Relaxed structures from a DFT study of the bcc Mo(110) / one sheet of graphene / CsCl-type NiAl(110) junction

They can include metastable forms and reference structures, such as a clean host or a free molecule. Learned potentials proposed many of the starting structures, and made any amorphous part.

The stack (Al60C52Mo93Ni60), relaxed in r2SCAN+rVV10 under constraints:
265
Lattice="11.34 0 0 -5.2682 12.0929 0 0 0 36" pbc="T T F"
Mo 9.112 0.318 6.5
Mo 4.657 0.955 6.5
Mo 0.202 1.591 6.5
Mo 7.087 2.228 6.5
Mo 2.632 2.864 6.5
Mo 9.517 3.501 6.5
Mo 5.061 4.137 6.5
Mo 0.606 4.774 6.5
Mo 7.491 5.41 6.5
Mo 3.036 6.046 6.5
Mo -1.419 6.683 6.5
Mo 5.466 7.319 6.5
Mo 1.01 7.956 6.5
Mo -3.445 8.592 6.5
Mo 3.44 9.229 6.5
Mo -1.015 9.865 6.5
Mo 5.87 10.502 6.5
Mo 1.415 11.138 6.5
Mo -3.041 11.775 6.5
Mo 0 0 8.692
Mo 6.885 0.636 8.692
Mo 2.43 1.273 8.692
Mo 9.314 1.909 8.692
Mo 4.859 2.546 8.692
Mo 0.404 3.182 8.692
Mo 7.289 3.819 8.692
Mo 2.834 4.455 8.692
Mo -1.621 5.092 8.692
Mo 5.263 5.728 8.692
Mo 0.808 6.365 8.692
Mo 7.693 7.001 8.692
Mo 3.238 7.638 8.692
Mo -1.217 8.274 8.692
Mo 5.668 8.911 8.692
Mo 1.212 9.547 8.692
Mo -3.243 10.184 8.692
Mo 3.642 10.82 8.692
Mo -0.813 11.456 8.692
Mo 9.107 0.327 10.892
Mo 4.67 0.975 10.899
Mo 0.202 1.595 10.881
Mo 7.091 2.254 10.908
Mo 2.637 2.87 10.881
Mo 9.515 3.502 10.894
Mo 5.06 4.146 10.903
Mo 0.605 4.772 10.887
Mo 7.494 5.403 10.905
Mo 3.036 6.044 10.889
Mo -1.426 6.675 10.881
Mo 5.464 7.294 10.909
Mo 1.01 7.951 10.88
Mo -3.457 8.573 10.898
Mo 3.448 9.222 10.889
Mo -1.013 9.862 10.873
Mo 5.859 10.501 10.884
Mo 1.425 11.141 10.881
Mo -3.045 11.778 10.873
Mo -3.243 10.193 13.046
Mo -0.812 11.446 13.043
Mo 0.005 0.026 13.073
Mo 6.888 0.621 13.105
Mo 2.442 1.283 13.052
Mo 9.312 1.89 13.084
Mo 4.906 2.557 13.107
Mo 0.403 3.184 13.068
Mo 7.279 3.805 13.115
Mo 2.879 4.47 13.091
Mo -1.671 5.072 13.106
Mo 5.282 5.745 13.117
Mo 0.8 6.353 13.057
Mo 7.649 6.996 13.112
Mo 3.251 7.656 13.082
Mo -1.23 8.258 13.053
Mo 5.661 8.935 13.107
Mo 1.212 9.524 13.058
Mo 3.639 10.824 13.111
Mo 9.123 0.29 15.221
Mo 4.623 0.911 15.161
Mo 0.223 1.663 15.193
Mo 2.68 2.863 15.164
Mo 0.607 4.773 15.158
Mo 3.031 6.026 15.23
Mo -1.464 6.699 15.172
Mo 1.002 7.873 15.169
Mo -3.423 8.669 15.153
Mo 3.418 9.262 15.223
Mo -0.994 9.836 15.187
Mo 5.908 10.559 15.212
Mo 1.364 11.092 15.211
Mo -3.032 11.786 15.19
Mo 7.086 2.107 15.266
Mo 9.509 3.512 15.287
Mo 5.489 7.441 15.299
C 4.012 3.711 17.227
C 6.422 4.174 17.207
C 6.116 5.564 17.206
C 8.532 6.031 17.218
C 3.286 1.381 17.327
C 5.703 1.86 17.311
C 5.378 3.26 17.252
C 7.796 3.702 17.274
C 8.85 4.633 17.3
C 3.689 5.105 17.303
C 4.743 6.042 17.259
C 7.162 6.484 17.255
C -2.088 8.362 17.336
C 2.217 0.438 17.429
C 4.643 0.92 17.413
C 2.953 2.781 17.39
C 1.599 3.241 17.38
C -1.138 4.157 17.417
C 1.269 4.642 17.429
C -0.07 5.102 17.429
C 2.341 5.582 17.403
C -0.403 6.503 17.393
C -1.753 6.961 17.399
C 2.024 6.983 17.412
C 0.666 7.451 17.415
C 6.839 7.878 17.352
C -3.442 8.82 17.416
C 0.339 8.84 17.389
C -1.024 9.308 17.427
C -3.787 10.217 17.404
C -1.355 10.686 17.418
C -2.721 11.156 17.443
C -0.284 11.623 17.398
C 0.855 0.908 17.468
C 7.056 1.402 17.518
C 0.532 2.292 17.457
C 8.105 2.324 17.541
C -0.828 2.765 17.491
C 4.438 7.423 17.522
C 5.489 8.339 17.539
C 1.41 9.771 17.499
C 6.198 10.685 17.545
C 1.075 11.155 17.523
C 2.124 12.089 17.55
C 3.084 7.911 17.558
C 2.761 9.289 17.607
C 5.155 9.746 17.578
C 3.47 11.617 17.645
C 5.861 12.074 17.557
C 9.779 0.462 17.65
C 9.455 1.847 17.669
C 3.809 10.223 17.657
Al 6.86 5.969 20.848
Al 1.053 1.941 20.869
Al 3.89 1.939 20.862
Al 6.724 1.938 20.863
Al 9.557 1.94 20.851
Al -1.648 5.974 20.864
Al 1.188 5.968 20.874
Al 4.022 5.965 20.864
Al -4.348 10.003 20.874
Al -1.511 10.001 20.866
Al 1.32 9.999 20.875
Al 4.159 10.003 20.877
Ni -0.298 3.957 21.034
Ni 2.537 3.952 21.032
Ni 5.376 3.953 21.022
Ni 8.209 3.956 21.029
Ni -2.999 7.989 21.026
Ni -0.16 7.985 21.031
Ni 2.675 7.982 21.03
Ni 5.509 7.985 21.025
Ni -2.862 12.018 21.028
Ni -0.03 12.016 21.032
Ni 2.801 12.012 21.038
Ni 5.647 12.02 21.038
Ni -0.366 1.94 22.984
Ni 2.474 1.941 22.985
Ni 5.307 1.94 22.984
Ni 8.142 1.939 22.981
Al -1.716 3.956 22.956
Al 1.121 3.955 22.958
Al 3.959 3.955 22.954
Al 6.791 3.955 22.953
Ni -0.232 5.971 22.987
Ni 2.608 5.969 22.988
Ni 5.444 5.971 22.98
Ni 8.273 5.972 22.983
Al -1.581 7.985 22.954
Al 1.256 7.984 22.957
Al 4.092 7.985 22.955
Al 6.925 7.986 22.954
Ni -2.93 10.002 22.987
Ni -0.097 10 22.988
Ni 2.739 10 22.988
Ni 5.577 10.003 22.99
Al -4.278 12.019 22.96
Al -1.446 12.017 22.957
Al 1.387 12.016 22.96
Al 4.224 12.017 22.958
Al 1.054 1.94 24.997
Al 3.89 1.939 24.997
Al 6.725 1.939 24.997
Al 9.558 1.939 24.997
Ni -0.298 3.954 24.987
Ni 2.54 3.955 24.987
Ni 5.375 3.954 24.986
Ni 8.207 3.954 24.988
Al -1.648 5.97 24.997
Al 1.188 5.97 24.998
Al 4.025 5.97 24.997
Al 6.858 5.97 24.997
Ni -2.998 7.985 24.987
Ni -0.164 7.984 24.987
Ni 2.674 7.985 24.987
Ni 5.509 7.986 24.987
Al -4.347 10.001 24.999
Al -1.513 10.001 24.999
Al 1.322 10 24.999
Al 4.157 10.001 24.999
Ni -2.863 12.018 24.988
Ni -0.029 12.016 24.989
Ni 2.807 12.016 24.989
Ni 5.642 12.017 24.989
Ni -0.363 1.938 27.02
Ni 2.472 1.938 27.02
Ni 5.307 1.938 27.02
Ni 8.142 1.938 27.02
Al -1.714 3.954 27.02
Al 1.121 3.954 27.02
Al 3.956 3.954 27.02
Al 6.791 3.954 27.02
Ni -0.229 5.969 27.02
Ni 2.606 5.969 27.02
Ni 5.441 5.969 27.02
Ni 8.276 5.969 27.02
Al -1.58 7.985 27.02
Al 1.255 7.985 27.02
Al 4.09 7.985 27.02
Al 6.925 7.985 27.02
Ni -2.93 10 27.02
Ni -0.095 10 27.02
Ni 2.74 10 27.02
Ni 5.575 10 27.02
Al -4.281 12.016 27.02
Al -1.446 12.016 27.02
Al 1.389 12.016 27.02
Al 4.224 12.016 27.02
Al 1.054 1.938 29.049
Al 3.889 1.938 29.049
Al 6.724 1.938 29.049
Al 9.559 1.938 29.049
Ni -0.296 3.954 29.049
Ni 2.539 3.954 29.049
Ni 5.374 3.954 29.049
Ni 8.209 3.954 29.049
Al -1.647 5.969 29.049
Al 1.188 5.969 29.049
Al 4.023 5.969 29.049
Al 6.858 5.969 29.049
Ni -2.997 7.985 29.049
Ni -0.162 7.985 29.049
Ni 2.673 7.985 29.049
Ni 5.508 7.985 29.049
Al -4.348 10 29.049
Al -1.513 10 29.049
Al 1.322 10 29.049
Al 4.157 10 29.049
Ni -2.863 12.016 29.049
Ni -0.028 12.016 29.049
Ni 2.807 12.016 29.049
Ni 5.642 12.016 29.049

The stack (Al60C52Mo93Ni60), relaxed in r2SCAN+rVV10 under constraints:
265
Lattice="11.34 0 0 -5.2682 12.0929 0 0 0 36" pbc="T T F"
Mo 9.112 0.318 6.5
Mo 4.657 0.955 6.5
Mo 0.202 1.591 6.5
Mo 7.087 2.228 6.5
Mo 2.632 2.864 6.5
Mo 9.517 3.501 6.5
Mo 5.061 4.137 6.5
Mo 0.606 4.774 6.5
Mo 7.491 5.41 6.5
Mo 3.036 6.046 6.5
Mo -1.419 6.683 6.5
Mo 5.466 7.319 6.5
Mo 1.01 7.956 6.5
Mo -3.445 8.592 6.5
Mo 3.44 9.229 6.5
Mo -1.015 9.865 6.5
Mo 5.87 10.502 6.5
Mo 1.415 11.138 6.5
Mo -3.041 11.775 6.5
Mo 0 0 8.692
Mo 6.885 0.636 8.692
Mo 2.43 1.273 8.692
Mo 9.314 1.909 8.692
Mo 4.859 2.546 8.692
Mo 0.404 3.182 8.692
Mo 7.289 3.819 8.692
Mo 2.834 4.455 8.692
Mo -1.621 5.092 8.692
Mo 5.263 5.728 8.692
Mo 0.808 6.365 8.692
Mo 7.693 7.001 8.692
Mo 3.238 7.638 8.692
Mo -1.217 8.274 8.692
Mo 5.668 8.911 8.692
Mo 1.212 9.547 8.692
Mo -3.243 10.184 8.692
Mo 3.642 10.82 8.692
Mo -0.813 11.456 8.692
Mo 9.102 0.317 10.88
Mo 4.664 0.967 10.894
Mo 0.203 1.601 10.872
Mo 7.084 2.227 10.884
Mo 2.635 2.875 10.884
Mo 9.513 3.509 10.888
Mo 5.069 4.135 10.905
Mo 0.614 4.795 10.905
Mo 7.492 5.404 10.88
Mo 3.034 6.045 10.901
Mo -1.418 6.684 10.886
Mo 5.451 7.301 10.903
Mo 1.013 7.956 10.904
Mo -3.441 8.584 10.884
Mo 3.431 9.225 10.892
Mo -1.011 9.859 10.877
Mo 5.861 10.5 10.865
Mo 1.412 11.129 10.904
Mo -3.03 11.78 10.878
Mo 11.333 0.004 13.039
Mo -3.246 10.18 13.039
Mo 6.886 0.627 13.084
Mo 2.449 1.278 13.056
Mo 9.291 1.912 13.068
Mo 4.879 2.538 13.097
Mo 0.421 3.195 13.059
Mo 7.251 3.808 13.122
Mo 2.885 4.455 13.108
Mo -1.626 5.092 13.071
Mo 5.255 5.727 13.109
Mo 0.811 6.371 13.134
Mo 7.689 6.991 13.058
Mo 3.192 7.644 13.129
Mo -1.194 8.259 13.095
Mo 5.663 8.919 13.055
Mo 1.19 9.541 13.134
Mo 3.638 10.829 13.072
Mo -0.797 11.444 13.081
Mo 0.195 1.596 15.143
Mo 5.482 7.412 15.136
Mo 9.099 0.359 15.205
Mo 4.641 0.855 15.18
Mo 2.641 2.767 15.205
Mo 9.531 3.499 15.175
Mo 0.618 4.708 15.169
Mo 7.482 5.476 15.193
Mo -1.448 6.611 15.205
Mo -3.417 8.588 15.193
Mo 3.449 9.319 15.207
Mo -1.08 9.913 15.227
Mo 5.886 10.517 15.177
Mo 1.452 11.123 15.211
Mo -3.062 11.772 15.172
Mo 7.028 2.267 15.33
Mo 3.083 6.065 15.279
C 3.902 3.097 17.246
C 6.01 4.946 17.24
C 0.762 0.298 17.325
C 5.276 2.625 17.293
C 6.326 3.549 17.305
C 3.587 4.49 17.253
C 2.218 4.978 17.333
C 4.639 5.41 17.251
C 4.311 6.798 17.323
C 3.181 0.774 17.371
C 0.426 1.693 17.398
C -0.932 2.154 17.356
C 2.844 2.18 17.414
C 1.495 2.637 17.392
C 7.679 3.068 17.428
C -1.258 3.555 17.439
C 1.159 4.035 17.42
C 8.741 4.018 17.434
C -0.184 4.494 17.433
C 8.407 5.414 17.441
C -0.505 5.898 17.419
C 7.059 5.873 17.422
C -1.862 6.358 17.442
C 1.898 6.362 17.441
C 2.949 7.279 17.414
C 6.727 7.276 17.36
C -2.187 7.749 17.383
C 5.373 7.733 17.402
C -3.549 8.22 17.433
C 5.029 9.133 17.396
C -3.882 9.603 17.381
C 6.092 10.072 17.442
C -2.807 10.54 17.393
C 5.762 11.448 17.408
C -3.144 11.926 17.426
C 4.535 0.315 17.485
C 5.587 1.242 17.487
C 9.346 1.206 17.466
C 7.988 1.686 17.534
C 0.543 6.836 17.486
C 0.23 8.209 17.529
C -1.117 8.686 17.462
C 2.619 8.668 17.488
C 3.676 9.599 17.506
C -1.45 10.069 17.509
C 0.95 10.527 17.546
C -0.399 11.002 17.484
C 3.343 10.991 17.539
C 4.401 11.921 17.496
C 6.935 0.763 17.613
C 1.278 9.132 17.56
C 1.99 11.464 17.598
Al 1.29 0.857 20.873
Al 4.128 0.855 20.87
Al 6.959 0.859 20.873
Al 9.796 0.859 20.877
Al -1.41 4.887 20.884
Al 1.425 4.884 20.875
Al 4.261 4.889 20.857
Al 7.094 4.892 20.872
Al -1.277 8.92 20.882
Al 1.56 8.92 20.866
Al 4.394 8.921 20.874
Al 7.232 8.919 20.873
Ni -0.062 2.871 21.04
Ni 2.779 2.87 21.029
Ni 5.609 2.875 21.033
Ni 8.445 2.875 21.04
Ni -2.756 6.904 21.04
Ni 0.078 6.903 21.037
Ni 2.91 6.904 21.035
Ni 5.742 6.908 21.033
Ni -2.629 10.935 21.038
Ni 0.207 10.933 21.044
Ni 3.046 10.937 21.041
Ni 5.88 10.935 21.034
Ni -0.125 0.858 22.995
Ni 2.71 0.857 22.991
Ni 5.543 0.858 22.992
Ni 8.378 0.858 22.993
Al 1.361 2.873 22.961
Al 4.193 2.873 22.96
Al 7.026 2.874 22.962
Al 9.863 2.873 22.966
Ni 0.01 4.887 22.996
Ni 2.847 4.889 22.989
Ni 5.674 4.889 22.99
Ni 8.511 4.889 22.995
Al -1.341 6.903 22.965
Al 1.494 6.903 22.963
Al 4.327 6.904 22.961
Al 7.161 6.904 22.961
Ni -2.695 8.919 22.996
Ni 0.144 8.919 22.992
Ni 2.977 8.92 22.993
Ni 5.811 8.92 22.992
Al -4.044 10.935 22.964
Al -1.21 10.934 22.965
Al 1.627 10.935 22.965
Al 4.463 10.936 22.964
Al 1.292 0.856 25.005
Al 4.126 0.856 25.005
Al 6.961 0.857 25.005
Al 9.796 0.857 25.005
Ni -0.057 2.872 24.995
Ni 2.777 2.871 24.993
Ni 5.61 2.871 24.994
Ni 8.444 2.872 24.994
Al -1.41 4.887 25.006
Al 1.427 4.887 25.004
Al 4.26 4.887 25.004
Al 7.094 4.887 25.004
Ni -2.761 6.902 24.995
Ni 0.076 6.902 24.994
Ni 2.911 6.903 24.995
Ni 5.744 6.903 24.994
Al -1.275 8.917 25.005
Al 1.56 8.918 25.005
Al 4.394 8.919 25.005
Al 7.228 8.918 25.005
Ni -2.626 10.932 24.996
Ni 0.209 10.933 24.996
Ni 3.044 10.934 24.996
Ni 5.879 10.934 24.995
Ni -0.126 0.856 27.027
Ni 2.709 0.856 27.027
Ni 5.544 0.856 27.027
Ni 8.379 0.856 27.027
Al 1.358 2.871 27.027
Al 4.193 2.871 27.027
Al 7.028 2.871 27.027
Al 9.863 2.871 27.027
Ni 0.008 4.886 27.027
Ni 2.843 4.886 27.027
Ni 5.678 4.886 27.027
Ni 8.513 4.886 27.027
Al -1.343 6.902 27.027
Al 1.492 6.902 27.027
Al 4.327 6.902 27.027
Al 7.162 6.902 27.027
Ni -2.693 8.917 27.027
Ni 0.142 8.917 27.027
Ni 2.977 8.917 27.027
Ni 5.812 8.917 27.027
Al -4.044 10.933 27.027
Al -1.209 10.933 27.027
Al 1.626 10.933 27.027
Al 4.461 10.933 27.027
Al 1.291 0.856 29.056
Al 4.126 0.856 29.056
Al 6.961 0.856 29.056
Al 9.796 0.856 29.056
Ni -0.059 2.871 29.056
Ni 2.776 2.871 29.056
Ni 5.611 2.871 29.056
Ni 8.446 2.871 29.056
Al -1.41 4.886 29.056
Al 1.425 4.886 29.056
Al 4.26 4.886 29.056
Al 7.095 4.886 29.056
Ni -2.76 6.902 29.056
Ni 0.075 6.902 29.056
Ni 2.91 6.902 29.056
Ni 5.745 6.902 29.056
Al -1.276 8.917 29.056
Al 1.559 8.917 29.056
Al 4.394 8.917 29.056
Al 7.229 8.917 29.056
Ni -2.626 10.933 29.056
Ni 0.209 10.933 29.056
Ni 3.044 10.933 29.056
Ni 5.879 10.933 29.056

The stack (Al60C52Mo93Ni60), relaxed in r2SCAN+rVV10 under constraints:
265
Lattice="11.34 0 0 -5.2682 12.0929 0 0 0 36" pbc="T T F"
Mo 9.112 0.318 6.5
Mo 4.657 0.955 6.5
Mo 0.202 1.591 6.5
Mo 7.087 2.228 6.5
Mo 2.632 2.864 6.5
Mo 9.517 3.501 6.5
Mo 5.061 4.137 6.5
Mo 0.606 4.774 6.5
Mo 7.491 5.41 6.5
Mo 3.036 6.046 6.5
Mo -1.419 6.683 6.5
Mo 5.466 7.319 6.5
Mo 1.01 7.956 6.5
Mo -3.445 8.592 6.5
Mo 3.44 9.229 6.5
Mo -1.015 9.865 6.5
Mo 5.87 10.502 6.5
Mo 1.415 11.138 6.5
Mo -3.041 11.775 6.5
Mo 0 0 8.692
Mo 6.885 0.636 8.692
Mo 2.43 1.273 8.692
Mo 9.314 1.909 8.692
Mo 4.859 2.546 8.692
Mo 0.404 3.182 8.692
Mo 7.289 3.819 8.692
Mo 2.834 4.455 8.692
Mo -1.621 5.092 8.692
Mo 5.263 5.728 8.692
Mo 0.808 6.365 8.692
Mo 7.693 7.001 8.692
Mo 3.238 7.638 8.692
Mo -1.217 8.274 8.692
Mo 5.668 8.911 8.692
Mo 1.212 9.547 8.692
Mo -3.243 10.184 8.692
Mo 3.642 10.82 8.692
Mo -0.813 11.456 8.692
Mo 9.11 0.305 10.875
Mo 4.65 0.947 10.887
Mo 0.212 1.584 10.873
Mo 7.083 2.234 10.859
Mo 2.627 2.868 10.884
Mo 9.524 3.512 10.877
Mo 5.055 4.149 10.879
Mo 0.608 4.794 10.893
Mo 7.488 5.434 10.896
Mo 3.034 6.05 10.891
Mo -1.411 6.697 10.891
Mo 5.456 7.324 10.889
Mo 1.001 7.959 10.921
Mo -3.437 8.595 10.912
Mo 3.449 9.216 10.891
Mo -1.013 9.862 10.896
Mo 5.869 10.493 10.883
Mo 1.41 11.118 10.893
Mo -3.034 11.756 10.898
Mo 6.878 0.642 13.047
Mo 9.32 1.899 13.029
Mo 7.286 3.82 13.038
Mo 2.422 1.282 13.079
Mo 4.86 2.564 13.061
Mo 0.406 3.182 13.07
Mo 2.835 4.449 13.084
Mo -1.615 5.111 13.061
Mo 5.234 5.734 13.084
Mo 0.831 6.354 13.116
Mo 7.715 7.011 13.101
Mo 3.195 7.625 13.134
Mo 5.696 8.897 13.097
Mo 1.2 9.557 13.103
Mo -3.226 10.195 13.131
Mo 3.642 10.8 13.056
Mo -0.827 11.466 13.094
Mo -5.255 12.083 13.053
Mo -1.204 8.294 13.156
Mo 7.473 5.409 15.119
Mo 1.445 11.219 15.128
Mo 9.159 0.29 15.17
Mo 4.661 1.018 15.191
Mo 0.146 1.612 15.204
Mo 7.128 2.215 15.178
Mo 2.658 2.844 15.207
Mo 9.473 3.494 15.174
Mo 5.07 4.139 15.221
Mo 0.564 4.674 15.169
Mo -1.394 6.607 15.204
Mo 5.486 7.332 15.16
Mo 3.408 9.273 15.21
Mo 5.857 10.469 15.188
Mo -3.046 11.85 15.23
Mo 2.985 6.026 15.373
Mo -0.921 10.011 15.37
C -0.137 6.95 17.248
C 1.976 8.798 17.25
C 8.685 1.365 17.345
C 8.064 4.153 17.338
C 6.375 6.009 17.339
C -2.548 6.494 17.344
C 1.238 6.48 17.3
C 2.29 7.403 17.317
C -2.881 7.876 17.291
C -0.452 8.339 17.267
C 7.112 8.342 17.297
C -1.823 8.81 17.306
C 0.601 9.258 17.29
C 6.787 9.734 17.338
C 6.265 0.889 17.373
C 7.323 1.833 17.432
C 9.764 2.303 17.364
C 6.994 3.212 17.406
C 9.426 3.687 17.424
C -0.856 4.627 17.372
C 7.73 5.547 17.38
C -1.194 6.032 17.401
C 3.646 6.923 17.434
C 6.053 7.407 17.393
C 4.707 7.871 17.408
C 4.371 9.267 17.428
C 3.024 9.724 17.434
C -2.135 10.186 17.418
C 5.438 10.21 17.416
C 0.28 10.639 17.421
C -3.497 10.673 17.365
C 2.694 11.126 17.362
C 1.341 11.579 17.416
C 5.114 11.603 17.372
C 3.755 12.072 17.416
C 0.11 0.449 17.453
C 3.868 0.414 17.522
C 4.91 1.352 17.504
C -0.218 1.829 17.49
C 0.836 2.764 17.468
C 4.577 2.752 17.524
C 5.634 3.683 17.505
C 0.497 4.168 17.476
C 1.551 5.098 17.471
C 5.313 5.062 17.467
C 3.956 5.544 17.547
C -1.072 11.101 17.511
C -3.804 12.057 17.522
C 2.516 0.885 17.587
C 2.187 2.286 17.553
C 3.224 3.226 17.583
C 2.901 4.62 17.599
Al -0.126 0.716 20.871
Al 2.709 0.716 20.87
Al 5.544 0.719 20.872
Al 8.382 0.717 20.867
Al 0.01 4.746 20.863
Al 2.842 4.749 20.869
Al 5.678 4.749 20.872
Al 8.512 4.748 20.865
Al -2.695 8.775 20.861
Al 0.145 8.779 20.857
Al 2.976 8.782 20.866
Al 5.813 8.778 20.87
Ni 1.357 2.73 21.035
Ni 4.196 2.734 21.036
Ni 7.031 2.733 21.029
Ni 9.863 2.732 21.03
Ni -1.339 6.761 21.024
Ni 1.491 6.765 21.028
Ni 4.328 6.766 21.034
Ni 7.161 6.762 21.033
Ni -4.042 10.793 21.033
Ni -1.208 10.793 21.028
Ni 1.627 10.799 21.029
Ni 4.465 10.794 21.034
Ni 1.292 0.717 22.988
Ni 4.127 0.718 22.99
Ni 6.963 0.717 22.987
Ni 9.797 0.717 22.989
Al -0.06 2.732 22.958
Al 2.776 2.733 22.96
Al 5.613 2.734 22.959
Al 8.447 2.733 22.957
Ni -1.409 4.748 22.985
Ni 1.424 4.748 22.986
Ni 4.26 4.749 22.988
Ni 7.098 4.749 22.988
Al -2.758 6.764 22.954
Al 0.075 6.764 22.955
Al 2.908 6.765 22.957
Al 5.746 6.764 22.96
Ni -1.274 8.779 22.982
Ni 1.557 8.78 22.986
Ni 4.394 8.78 22.988
Ni 7.232 8.778 22.988
Al -2.625 10.794 22.957
Al 0.209 10.795 22.955
Al 3.044 10.794 22.957
Al 5.88 10.794 22.96
Al -0.125 0.716 25
Al 2.71 0.717 25
Al 5.545 0.718 25
Al 8.379 0.717 25
Ni 1.358 2.732 24.989
Ni 4.194 2.733 24.99
Ni 7.03 2.733 24.988
Ni 9.864 2.732 24.99
Al 0.008 4.748 24.999
Al 2.843 4.748 24.999
Al 5.679 4.749 24.999
Al 8.514 4.748 24.999
Ni -1.342 6.763 24.987
Ni 1.492 6.763 24.989
Ni 4.327 6.764 24.988
Ni 7.165 6.764 24.989
Al -2.691 8.779 24.998
Al 0.142 8.779 24.998
Al 2.976 8.779 24.999
Al 5.813 8.779 25
Ni -4.042 10.794 24.989
Ni -1.208 10.795 24.988
Ni 1.626 10.794 24.988
Ni 4.461 10.794 24.989
Ni 1.292 0.717 27.021
Ni 4.127 0.717 27.021
Ni 6.962 0.717 27.021
Ni 9.797 0.717 27.021
Al -0.059 2.733 27.021
Al 2.776 2.733 27.021
Al 5.611 2.733 27.021
Al 8.446 2.733 27.021
Ni -1.409 4.748 27.021
Ni 1.426 4.748 27.021
Ni 4.261 4.748 27.021
Ni 7.096 4.748 27.021
Al -2.76 6.764 27.021
Al 0.075 6.764 27.021
Al 2.91 6.764 27.021
Al 5.745 6.764 27.021
Ni -1.275 8.779 27.021
Ni 1.56 8.779 27.021
Ni 4.395 8.779 27.021
Ni 7.23 8.779 27.021
Al -2.626 10.795 27.021
Al 0.209 10.795 27.021
Al 3.044 10.795 27.021
Al 5.879 10.795 27.021
Al -0.126 0.717 29.05
Al 2.709 0.717 29.05
Al 5.545 0.717 29.05
Al 8.38 0.717 29.05
Ni 1.359 2.733 29.05
Ni 4.194 2.733 29.05
Ni 7.029 2.733 29.05
Ni 9.864 2.733 29.05
Al 0.008 4.748 29.05
Al 2.843 4.748 29.05
Al 5.678 4.748 29.05
Al 8.513 4.748 29.05
Ni -1.342 6.764 29.05
Ni 1.493 6.764 29.05
Ni 4.328 6.764 29.05
Ni 7.163 6.764 29.05
Al -2.693 8.779 29.05
Al 0.142 8.779 29.05
Al 2.977 8.779 29.05
Al 5.812 8.779 29.05
Ni -4.043 10.795 29.05
Ni -1.208 10.795 29.05
Ni 1.627 10.795 29.05
Ni 4.462 10.795 29.05
